Relaxed structures from a DFT study of an N vacancy near the interface of SiO2 on GaN(1-100)

They can include metastable forms and reference structures, such as a clean host or a free molecule. Learned potentials proposed many of the starting structures, and made any amorphous part.

A periodic cell (Ga80H4N79O70Si35, charge +3), relaxed in r2SCAN:
268
Lattice="12.7344 0 0 0 10.3688 0 -0.7418 0.9081 25.2844" pbc="T T T"
O 1.547 0.101 0.314
N 10.906 4.706 0.377
Ga 10.896 2.75 0.536
N 4.612 4.819 0.577
Ga 10.95 7.93 0.626
N 10.92 9.883 0.597
Ga 4.667 2.869 0.707
N 7.737 4.62 0.65
N 1.418 4.777 0.684
Ga 7.771 8.021 0.661
Ga 1.404 7.679 0.783
Ga 4.605 8.047 0.817
N 4.665 9.998 0.81
Ga 7.772 2.707 0.888
N 7.753 9.993 0.853
Ga 1.423 2.876 0.981
Ga 12.477 0.267 1.489
N 12.52 2.196 1.549
Ga 9.34 5.372 1.529
Ga 12.421 5.37 1.501
Ga 3.087 0.342 1.644
Ga 3.076 5.432 1.626
Ga 6.214 5.422 1.634
N 9.372 7.32 1.593
N 12.519 7.322 1.632
Ga 9.38 0.211 1.698
N 9.441 2.155 1.678
N 3.042 2.264 1.653
N 2.99 7.386 1.725
N 6.202 7.366 1.666
Ga 6.212 0.265 1.811
N 6.142 2.203 1.764
N 12.521 4.771 3.347
N 12.573 9.97 3.31
N 2.998 4.801 3.436
N 9.369 4.776 3.385
N 2.973 9.993 3.415
Ga 9.387 2.825 3.495
Ga 12.512 2.828 3.476
Ga 3.016 2.862 3.55
N 6.173 4.799 3.461
Ga 6.194 8 3.52
Ga 9.369 7.971 3.456
Ga 12.54 8.005 3.472
N 9.382 9.929 3.487
Ga 6.178 2.852 3.566
Ga 2.977 8.034 3.551
N 6.18 9.95 3.572
Ga 4.575 0.243 4.436
Ga 7.797 0.23 4.443
Ga 10.974 0.218 4.375
Ga 1.383 0.253 4.36
N 1.384 2.206 4.353
N 4.577 2.194 4.428
N 7.795 2.188 4.405
N 10.968 2.171 4.391
Ga 1.374 5.434 4.353
Ga 4.588 5.449 4.412
Ga 7.788 5.421 4.385
Ga 10.947 5.421 4.358
N 1.378 7.386 4.407
N 4.575 7.394 4.418
N 7.79 7.365 4.402
N 10.968 7.37 4.383
Ga 1.38 2.841 6.229
Ga 10.948 2.831 6.244
N 1.378 4.794 6.176
N 4.576 4.795 6.223
N 7.775 4.786 6.209
N 10.949 4.785 6.185
Ga 10.965 8.01 6.25
N 1.386 9.977 6.179
N 4.557 9.971 6.238
N 7.777 9.963 6.249
N 10.972 9.963 6.196
Ga 4.579 2.843 6.272
Ga 7.781 2.833 6.255
Ga 1.387 8.022 6.27
Ga 4.569 8.021 6.281
Ga 7.776 8.011 6.26
N -0.201 2.194 7.135
N 2.969 2.2 7.122
N 6.181 2.196 7.141
Ga 2.968 5.438 7.141
N 9.377 7.374 7.15
N 9.366 2.193 7.16
Ga -0.206 5.43 7.151
Ga 6.182 5.431 7.153
Ga 9.365 5.423 7.155
N -0.186 7.382 7.194
N 2.971 7.39 7.191
N 6.168 7.381 7.159
Ga -0.189 10.609 7.152
Ga 2.965 10.615 7.155
Ga 6.167 10.61 7.153
Ga 9.376 10.607 7.153
Ga -0.217 2.842 8.979
Ga 2.969 2.845 8.962
Ga 6.175 2.846 8.987
Ga 9.348 2.84 9.017
N -0.213 4.798 8.978
N 2.96 4.802 8.958
N 6.174 4.798 8.978
N 9.359 4.789 8.983
Ga 6.152 8.023 9.013
Ga 9.377 8.022 8.995
N -0.194 9.972 8.972
N 2.963 9.977 8.971
N 6.152 9.972 8.964
N 9.363 9.976 8.972
Ga -0.171 8.025 9.065
Ga 2.966 8.034 9.066
N 1.378 2.186 9.845
N 4.571 2.194 9.847
N 7.748 2.217 9.935
N 10.94 2.208 9.925
Ga 7.772 5.415 9.93
Ga 10.935 5.421 9.946
Ga 1.377 5.466 9.908
Ga 4.563 5.452 9.874
N 7.771 7.367 9.86
N 10.961 7.375 9.944
Ga 1.388 10.591 9.931
Ga 4.558 10.603 9.901
Ga 7.745 10.631 9.869
Ga 10.954 10.618 9.902
N 4.558 7.402 9.981
N 1.41 7.411 10.075
Ga 1.378 2.888 11.627
Ga 4.547 2.864 11.65
N 4.556 4.822 11.673
N 1.362 4.851 11.714
Ga 7.771 8.046 11.652
N 4.532 9.973 11.716
N 7.723 9.991 11.666
N 10.953 9.967 11.711
Ga 7.713 2.847 11.803
Ga 10.94 2.863 11.77
N 7.78 4.789 11.779
N 10.906 4.811 11.793
Ga 10.96 8.02 11.771
N 1.39 9.949 11.752
Ga 4.577 8.041 11.859
Ga 1.415 8.032 12.025
N 2.947 2.249 12.514
N -0.162 2.167 12.599
N 9.336 2.161 12.629
Ga 6.147 5.395 12.648
N 6.247 7.351 12.629
N 9.325 7.438 12.648
Ga 9.329 10.596 12.588
N 6.082 2.162 12.695
Ga -0.216 5.388 12.746
Ga 2.983 5.433 12.663
Ga -0.202 10.569 12.679
Ga 2.965 10.637 12.711
Ga 6.135 10.569 12.657
Ga 9.333 5.459 12.785
N -0.237 7.344 12.914
N 3.097 7.392 13.138
H 9.361 2.437 13.613
Si 0.033 2.783 14.23
Si 2.886 2.887 14.16
O 5.971 4.432 14.177
O 2.866 4.476 14.168
O 6.084 9.575 14.189
O 9.189 9.789 14.187
H 2.898 10.291 14.185
Si 5.745 2.856 14.3
O -0.202 4.364 14.252
Si 6.374 8.004 14.27
Si 9.228 8.193 14.26
O -0.231 9.654 14.266
Si 12.153 8.113 14.51
O 9.384 5.07 14.563
O 1.5 2.316 14.782
O 4.266 2.374 14.815
Si 3.618 7.52 14.92
O 7.832 7.635 14.901
O 10.619 7.757 14.949
O 11.637 1.952 15.037
O 5.2 7.159 14.998
O 6.677 2.147 15.377
O 0.205 7.489 15.779
O 3.604 8.958 15.754
O 2.878 6.482 15.921
Si 9.266 4.752 16.127
O 7.818 4.165 16.516
Si 11.317 2.375 16.552
O 10.284 3.573 16.553
Si 7.241 2.698 16.775
O 8.233 1.478 17.091
O -0.042 2.903 17.224
O 9.533 5.92 17.218
Si 3.825 9.219 17.337
O 10.789 1.116 17.424
Si 0.08 7.575 17.391
Si 2.739 6.45 17.537
O 0.461 9.112 17.778
O 2.781 10.385 17.828
O 6.251 2.894 18.024
O 1.176 6.526 17.964
O 5.245 9.637 18.022
O 11.429 7.332 18.145
O 3.407 7.839 18.097
Si 9.347 1.149 18.162
O 3.436 5.182 18.256
Si 1.36 10.171 18.521
Si 10.065 6.585 18.573
Si 0.323 2.688 18.767
O 9.053 10.117 18.845
O 0.622 1.11 19.015
O 1.607 3.533 19.107
O 8.927 7.583 19.127
O 9.339 2.356 19.255
Si 3.087 4.031 19.349
O 4.112 2.799 19.35
Si 5.706 2.58 19.489
Si 5.647 9.876 19.591
O 11.866 3.106 19.751
Si 8.552 8.964 19.83
O 5.99 1.045 19.892
O 10.4 5.659 19.89
O 6.941 9.019 20.044
O 1.682 9.524 20.086
Si 10.493 2.539 20.367
O 4.341 9.501 20.544
O 6.359 3.492 20.677
O 3.217 7.128 20.69
O 10.792 1.063 20.931
O 3.126 4.581 20.87
Si 3.015 8.685 20.859
O 8.116 5.464 21.118
O 5.438 5.884 21.204
O 9.381 9.169 21.24
Si 9.71 5.176 21.274
O 12.041 9.159 21.338
O 9.969 3.587 21.467
Si 6.667 4.853 21.488
Si 3.843 5.861 21.475
Si 0.795 9.664 21.621
Si 10.672 10.029 21.691
O 2.074 8.824 22.197
O 0.644 10.98 22.579
O 10.348 5.832 22.656
O 6.709 4.728 23.121
O 3.44 5.893 23.055
O 10.72 10.452 23.259
O 2.774 10.895 23.798
O 8.321 11.066 23.789
O 8.296 6.673 23.941
O 5.5 11.073 23.857
Si 9.902 6.501 24.063
O 5.639 6.859 24.094
Si 1.214 10.632 24.09
Si 9.861 1.037 24.229
Si 6.921 5.898 24.207
O 10.247 2.595 24.328
Si 4.054 6.65 24.334
O 10.56 7.924 24.358
H 7.065 8.757 24.433
O 0.671 9.148 24.393
Si 4.069 1.208 24.457
Si 6.942 1.178 24.495
O 3.883 2.798 24.468
O 3.449 8.105 24.549
O 6.982 2.757 24.599
H 0.715 5.886 24.965

A periodic cell (Ga80H4N79O70Si35, charge +2, net moment 1 μB), relaxed in r2SCAN:
268
Lattice="12.7344 0 0 0 10.3688 0 -0.7418 0.9081 25.2844" pbc="T T T"
N 10.923 4.715 0.379
Ga 1.444 2.655 0.603
Ga 10.93 2.74 0.562
N 1.425 4.657 0.601
N 4.593 4.835 0.598
Ga 10.97 7.933 0.634
N 10.917 9.888 0.634
N 7.733 4.626 0.66
Ga 7.77 8.022 0.663
N 4.615 10.018 0.726
Ga 4.64 2.876 0.751
Ga 4.576 8.062 0.767
Ga 1.424 8.175 0.806
Ga 7.773 2.709 0.891
N 7.746 9.994 0.86
Ga 12.524 5.381 1.436
N 12.548 2.17 1.547
Ga 9.36 5.367 1.526
Ga 12.464 0.25 1.614
N 3.021 2.226 1.647
Ga 2.976 5.444 1.561
Ga 6.193 5.431 1.632
N 9.379 7.319 1.593
N 6.179 7.38 1.647
N 12.596 7.369 1.569
Ga 9.373 0.222 1.709
Ga 3.087 0.317 1.731
N 9.442 2.164 1.694
N 2.949 7.425 1.668
Ga 6.18 0.267 1.78
N 6.149 2.204 1.777
N 12.529 4.787 3.315
Ga 12.542 2.829 3.409
N 2.988 4.812 3.399
N 9.366 4.777 3.389
Ga 9.37 7.973 3.45
N 12.533 9.952 3.427
Ga 9.393 2.827 3.5
Ga 2.987 2.861 3.489
N 6.173 4.801 3.46
Ga 2.978 8.015 3.527
Ga 6.181 8.002 3.501
Ga 12.546 7.989 3.454
N 9.373 9.932 3.501
N 2.999 9.973 3.499
Ga 6.176 2.852 3.568
N 6.165 9.954 3.554
Ga 1.373 5.425 4.332
Ga 10.959 5.412 4.332
Ga 7.784 0.231 4.432
Ga 10.954 0.232 4.411
Ga 1.38 0.252 4.384
N 1.384 2.204 4.357
N 4.562 2.207 4.422
N 7.794 2.189 4.414
N 10.985 2.185 4.387
Ga 4.572 5.438 4.385
Ga 7.786 5.424 4.374
N 1.381 7.377 4.405
N 4.573 7.384 4.41
N 7.782 7.37 4.393
N 10.969 7.362 4.374
Ga 4.585 0.257 4.459
Ga 1.379 2.838 6.213
Ga 10.954 2.834 6.229
N 1.377 4.792 6.171
N 4.57 4.798 6.213
N 7.773 4.788 6.207
N 10.951 4.788 6.177
Ga 7.771 8.012 6.246
Ga 10.965 8.007 6.236
N 1.385 9.974 6.207
N 7.769 9.965 6.249
N 10.958 9.961 6.227
Ga 4.57 2.846 6.257
Ga 7.779 2.834 6.252
Ga 1.387 8.02 6.257
Ga 4.566 8.018 6.266
N 4.564 9.969 6.258
N -0.201 2.194 7.138
N 2.967 2.199 7.125
N 6.176 2.2 7.142
Ga -0.205 5.428 7.138
Ga 2.965 5.436 7.128
Ga 6.177 5.43 7.139
Ga 9.366 5.423 7.141
N 9.374 7.375 7.143
N 9.367 2.196 7.161
N -0.187 7.381 7.192
N 2.97 7.388 7.191
N 6.165 7.381 7.156
Ga -0.193 10.608 7.158
Ga 2.966 10.614 7.16
Ga 6.168 10.612 7.158
Ga 9.366 10.609 7.157
Ga -0.217 2.841 8.973
Ga 2.967 2.844 8.956
Ga 6.171 2.847 8.98
Ga 9.348 2.84 9.009
N -0.214 4.798 8.976
N 2.959 4.801 8.956
N 6.172 4.799 8.974
N 9.358 4.79 8.978
Ga 6.15 8.022 9.005
Ga 9.375 8.021 8.983
N -0.196 9.97 8.983
N 2.964 9.976 8.981
N 6.152 9.972 8.974
N 9.356 9.976 8.981
Ga -0.172 8.023 9.056
Ga 2.966 8.032 9.058
N 1.376 2.185 9.847
N 4.569 2.193 9.85
N 7.746 2.218 9.935
N 10.938 2.208 9.926
Ga 7.77 5.414 9.921
Ga 10.933 5.42 9.939
Ga 1.376 5.463 9.901
Ga 4.561 5.45 9.868
N 7.769 7.367 9.857
N 10.959 7.374 9.941
Ga 1.387 10.589 9.932
Ga 4.557 10.602 9.903
Ga 7.743 10.631 9.873
Ga 10.951 10.617 9.902
N 4.557 7.4 9.981
N 1.409 7.408 10.075
Ga 1.377 2.883 11.625
Ga 4.545 2.861 11.649
Ga 7.772 8.045 11.646
N 1.36 4.847 11.711
N 4.555 4.82 11.672
N 4.532 9.971 11.722
N 7.722 9.99 11.672
N 10.951 9.965 11.716
Ga 7.711 2.846 11.799
Ga 10.938 2.86 11.766
N 7.779 4.788 11.777
N 10.903 4.808 11.792
Ga 10.958 8.017 11.764
N 1.391 9.946 11.757
Ga 4.577 8.039 11.854
Ga 1.414 8.028 12.016
N 2.945 2.243 12.517
N -0.165 2.163 12.601
N 9.334 2.16 12.63
Ga 6.146 5.393 12.643
N 6.248 7.349 12.626
N 9.325 7.435 12.647
Ga 9.328 10.595 12.59
N 6.081 2.16 12.701
Ga -0.217 5.383 12.741
Ga 2.982 5.43 12.657
Ga -0.202 10.563 12.682
Ga 2.965 10.63 12.716
Ga 6.134 10.566 12.66
Ga 9.331 5.456 12.784
N -0.238 7.338 12.908
N 3.1 7.387 13.14
H 9.36 2.439 13.614
Si 0.028 2.779 14.231
Si 2.882 2.884 14.158
O 5.971 4.431 14.176
O 2.86 4.473 14.163
O 6.085 9.569 14.193
O 9.192 9.787 14.191
H 2.905 10.287 14.193
Si 5.742 2.856 14.303
O -0.209 4.36 14.251
Si 6.377 7.999 14.266
Si 9.23 8.19 14.257
O -0.227 9.643 14.269
Si 12.155 8.101 14.505
O 9.372 5.067 14.566
O 1.496 2.315 14.785
O 4.261 2.376 14.817
Si 3.626 7.505 14.92
O 7.835 7.633 14.9
O 10.62 7.751 14.947
O 11.634 1.943 15.039
O 5.209 7.145 14.993
O 6.664 2.148 15.39
O 0.206 7.456 15.764
O 3.622 8.934 15.77
O 2.889 6.458 15.913
Si 9.26 4.746 16.131
O 10.281 3.564 16.546
O 7.814 4.159 16.524
Si 11.305 2.358 16.555
Si 7.229 2.696 16.79
O 8.214 1.472 17.108
O -0.057 2.874 17.236
O 9.525 5.912 17.224
O 10.764 1.095 17.414
Si 0.092 7.534 17.379
Si 3.844 9.175 17.359
Si 2.748 6.408 17.528
O 0.494 9.065 17.761
O 2.806 10.349 17.839
O 1.182 6.475 17.944
O 6.241 2.896 18.041
O 11.442 7.302 18.135
O 3.422 7.787 18.1
O 5.258 9.585 18.06
Si 9.334 1.15 18.177
O 3.439 5.134 18.24
Si 1.381 10.121 18.521
Si 10.068 6.577 18.577
Si 0.326 2.635 18.774
O 9.024 10.135 18.886
O 0.613 1.051 18.991
O 1.629 3.461 19.086
O 8.947 7.599 19.123
O 9.354 2.381 19.242
O 4.128 2.789 19.405
Si 3.086 4.005 19.357
Si 5.722 2.564 19.515
Si 5.653 9.85 19.629
O 11.887 3.066 19.772
O 6.01 1.024 19.889
O 10.394 5.652 19.892
Si 8.561 8.959 19.864
O 6.948 8.995 20.09
O 1.697 9.472 20.077
Si 10.495 2.531 20.377
O 4.345 9.504 20.587
O 6.392 3.462 20.7
O 3.215 7.151 20.774
O 10.743 1.042 20.918
O 3.073 4.602 20.856
Si 3.014 8.704 20.944
O 8.111 5.459 21.117
O 5.419 5.837 21.197
Si 9.707 5.175 21.285
O 9.402 9.144 21.266
O 12.059 9.17 21.399
O 9.973 3.586 21.468
Si 6.669 4.836 21.505
Si 3.828 5.842 21.501
Si 0.808 9.738 21.583
Si 10.679 10.03 21.726
O 0.713 0.839 22.219
O 2.042 8.905 22.254
O 10.343 5.839 22.655
O 6.711 4.725 23.132
O 3.44 5.842 23.078
O 10.756 10.487 23.275
O 2.852 11.204 23.525
Si 1.254 1.054 23.764
O 8.351 11.024 23.81
O 5.544 11.096 23.843
O 8.295 6.667 23.943
Si 9.903 6.501 24.075
O 5.627 6.846 24.094
Si 6.918 5.897 24.222
Si 9.882 1.044 24.265
O 10.202 2.611 24.336
Si 4.042 6.629 24.347
O 10.554 7.936 24.345
Si 4.112 1.307 24.388
O 0.849 2.458 24.417
H 7.059 8.747 24.437
Si 6.979 1.178 24.499
O 4.091 2.901 24.481
O 3.427 8.091 24.506
O 7.078 2.754 24.604
O 0.682 10.16 24.65
H 0.72 5.889 24.915

A periodic cell (Ga80H4N79O70Si35, charge +2, net moment 1 μB), relaxed in r2SCAN:
268
Lattice="12.7344 0 0 0 10.3688 0 -0.7418 0.9081 25.2844" pbc="T T T"
N 10.914 4.709 0.379
Ga 1.432 2.744 0.648
Ga 10.934 2.736 0.57
N 1.415 4.7 0.635
N 4.589 4.827 0.607
Ga 1.405 7.993 0.606
N 10.912 9.877 0.649
N 7.725 4.607 0.658
Ga 10.962 7.92 0.672
Ga 7.763 8.009 0.665
N 4.612 10.001 0.699
Ga 4.629 2.876 0.776
Ga 4.561 8.034 0.783
O 1.425 9.959 0.839
Ga 7.772 2.691 0.896
N 7.746 9.985 0.851
N 12.556 2.16 1.527
Ga 9.351 5.356 1.532
Ga 12.499 5.396 1.471
Ga 12.509 0.217 1.579
N 3.001 2.196 1.611
Ga 6.192 5.421 1.64
Ga 2.982 5.461 1.59
N 9.355 7.306 1.601
N 12.555 7.341 1.611
N 6.178 7.369 1.648
Ga 9.379 0.207 1.716
Ga 3.014 0.258 1.666
N 9.441 2.152 1.692
N 2.959 7.404 1.681
Ga 6.173 0.245 1.779
N 6.142 2.185 1.772
N 12.522 4.763 3.332
Ga 12.538 2.809 3.405
N 2.985 4.784 3.408
N 9.363 4.765 3.391
Ga 12.546 7.989 3.45
N 12.531 9.952 3.412
Ga 2.982 2.832 3.472
Ga 9.392 2.814 3.502
N 6.169 4.786 3.461
Ga 2.965 8.013 3.511
Ga 6.173 7.986 3.505
Ga 9.365 7.959 3.458
N 6.16 9.938 3.549
N 9.369 9.918 3.505
N 2.996 9.971 3.469
Ga 6.172 2.836 3.568
Ga 1.37 5.413 4.333
Ga 10.959 5.405 4.338
Ga 1.38 0.232 4.37
Ga 4.565 0.237 4.438
Ga 7.78 0.217 4.429
Ga 10.966 0.213 4.399
N 1.382 2.187 4.351
N 4.557 2.191 4.412
N 7.791 2.176 4.411
N 10.982 2.17 4.384
Ga 4.564 5.427 4.385
Ga 7.782 5.411 4.376
N 1.379 7.364 4.408
N 4.564 7.372 4.411
N 7.774 7.356 4.398
N 10.964 7.353 4.384
Ga 1.379 2.826 6.204
Ga 4.566 2.833 6.246
Ga 7.778 2.823 6.249
Ga 10.956 2.822 6.224
N 1.376 4.78 6.175
N 4.569 4.785 6.214
N 7.772 4.776 6.208
N 10.949 4.776 6.182
Ga 7.768 8.001 6.247
Ga 10.964 7.998 6.236
N 1.386 9.963 6.201
N 4.562 9.96 6.248
N 7.767 9.954 6.248
N 10.958 9.952 6.224
Ga 1.386 8.007 6.253
Ga 4.563 8.008 6.261
N -0.2 2.184 7.136
N 2.967 2.188 7.122
N 6.173 2.189 7.137
Ga -0.205 5.419 7.138
Ga 2.964 5.425 7.126
Ga 6.174 5.42 7.135
Ga 9.367 5.414 7.14
N 9.371 7.365 7.146
Ga 6.163 10.602 7.149
N 9.368 2.186 7.159
N -0.187 7.371 7.195
N 2.97 7.377 7.193
N 6.161 7.371 7.157
Ga -0.192 10.597 7.151
Ga 2.966 10.602 7.151
Ga 9.367 10.599 7.15
Ga 2.969 2.835 8.949
Ga -0.214 2.833 8.969
Ga 6.172 2.839 8.972
Ga 9.352 2.832 9.004
N -0.212 4.79 8.98
N 2.96 4.793 8.957
N 6.172 4.792 8.972
N 9.36 4.782 8.979
Ga 6.151 8.016 9
Ga 9.376 8.014 8.98
N -0.193 9.963 8.981
N 2.967 9.968 8.978
N 6.154 9.965 8.97
N 9.359 9.969 8.979
Ga -0.17 8.015 9.052
Ga 2.968 8.024 9.054
N 1.381 2.178 9.848
N 4.571 2.187 9.848
N 7.748 2.212 9.93
N 10.942 2.202 9.927
Ga 4.563 5.444 9.863
Ga 7.771 5.409 9.912
Ga 10.935 5.413 9.938
Ga 1.378 5.456 9.9
N 7.77 7.361 9.856
N 10.96 7.367 9.941
Ga 1.391 10.582 9.927
Ga 4.559 10.595 9.896
Ga 7.745 10.625 9.865
Ga 10.955 10.611 9.896
N 4.559 7.394 9.981
N 1.411 7.401 10.076
Ga 1.386 2.878 11.623
Ga 4.551 2.858 11.643
Ga 7.776 8.043 11.641
N 1.365 4.841 11.715
N 4.559 4.816 11.669
N 4.537 9.968 11.72
N 7.727 9.988 11.669
N 10.958 9.962 11.714
Ga 7.718 2.843 11.788
Ga 10.945 2.854 11.765
N 7.781 4.785 11.769
N 10.905 4.804 11.797
Ga 4.583 8.036 11.849
Ga 10.962 8.014 11.759
N 1.397 9.941 11.756
Ga 1.417 8.023 12.009
N 2.954 2.241 12.521
N -0.153 2.159 12.606
N 9.34 2.158 12.628
Ga 6.151 5.393 12.634
N 6.255 7.349 12.626
N 9.329 7.436 12.645
Ga 9.334 10.592 12.584
N 6.09 2.159 12.695
Ga -0.213 5.376 12.74
Ga 2.989 5.426 12.655
Ga -0.196 10.558 12.68
Ga 2.971 10.626 12.713
Ga 6.139 10.564 12.652
Ga 9.327 5.457 12.774
N -0.234 7.333 12.905
N 3.108 7.383 13.143
H 9.357 2.436 13.611
Si 0.047 2.776 14.233
Si 2.901 2.884 14.161
O 5.976 4.436 14.171
O 2.877 4.473 14.166
O 6.089 9.573 14.191
O 9.207 9.788 14.189
H 2.909 10.286 14.191
Si 5.759 2.859 14.291
O -0.211 4.354 14.256
Si 6.386 8.003 14.263
Si 9.238 8.191 14.253
O -0.216 9.636 14.269
Si 12.162 8.095 14.497
O 9.3 5.097 14.566
O 1.514 2.325 14.8
O 4.283 2.375 14.82
Si 3.638 7.502 14.913
O 7.842 7.645 14.905
O 10.627 7.747 14.946
O 11.671 1.924 15.047
O 5.221 7.148 14.997
O 6.707 2.175 15.377
O 0.215 7.445 15.758
O 3.631 8.931 15.771
O 2.906 6.46 15.919
Si 9.212 4.757 16.124
Si 11.26 2.359 16.532
O 10.188 3.515 16.457
O 7.768 4.206 16.586
Si 7.18 2.734 16.807
O 8.122 1.502 17.217
O 9.558 5.895 17.227
O -0.161 2.942 17.278
O 10.712 1.088 17.372
Si 0.107 7.527 17.369
Si 3.864 9.176 17.354
Si 2.764 6.417 17.53
O 0.522 9.056 17.75
O 2.831 10.365 17.825
O 1.197 6.472 17.945
O 6.108 2.935 17.993
O 11.46 7.31 18.137
O 3.429 7.798 18.113
O 5.279 9.583 18.056
Si 9.321 1.188 18.196
O 3.456 5.146 18.254
Si 1.397 10.136 18.482
Si 10.08 6.591 18.571
Si 0.304 2.651 18.778
O 0.599 1.055 18.941
O 9.058 10.187 18.949
O 1.64 3.442 19.041
O 8.968 7.636 19.099
O 9.419 2.443 19.225
Si 3.067 4.034 19.371
Si 5.71 2.597 19.505
O 4.112 2.825 19.524
Si 5.691 9.877 19.613
O 6.035 1.057 19.85
O 11.944 3.053 19.876
O 10.391 5.679 19.898
Si 8.593 8.978 19.88
O 6.978 9.025 20.099
O 1.726 9.525 20.064
Si 10.499 2.572 20.414
O 4.381 9.554 20.585
O 6.443 3.486 20.655
O 2.963 4.673 20.854
O 3.203 7.219 20.862
O 10.684 1.087 20.989
Si 3.051 8.778 20.968
O 8.095 5.516 21.115
O 5.372 5.806 21.183
Si 9.691 5.223 21.293
O 9.449 9.127 21.284
O -0.621 9.289 21.419
O 9.95 3.633 21.48
Si 6.665 4.852 21.492
Si 3.791 5.86 21.526
Si 0.855 9.853 21.536
Si 10.681 10.06 21.766
O 0.751 1.035 22.078
O 2.092 9.102 22.272
O 10.343 5.878 22.653
O 6.703 4.708 23.112
O 3.419 5.815 23.102
O 10.816 10.491 23.319
Si 1.454 1.687 23.359
O 2.844 0.956 23.496
O 8.371 11.016 23.798
O 5.551 11.106 23.82
O 8.28 6.643 23.934
Si 9.89 6.508 24.089
O 5.62 6.815 24.076
O 0.863 2.853 24.177
Si 6.911 5.871 24.222
Si 9.893 1.033 24.296
O 10.222 2.599 24.34
Si 4.157 1.318 24.43
Si 4.039 6.616 24.361
O 10.504 7.957 24.353
H 7.039 8.738 24.435
Si 6.998 1.166 24.497
O 4.078 2.911 24.481
O 3.456 8.095 24.485
O 7.079 2.744 24.598
H 0.704 5.948 24.956
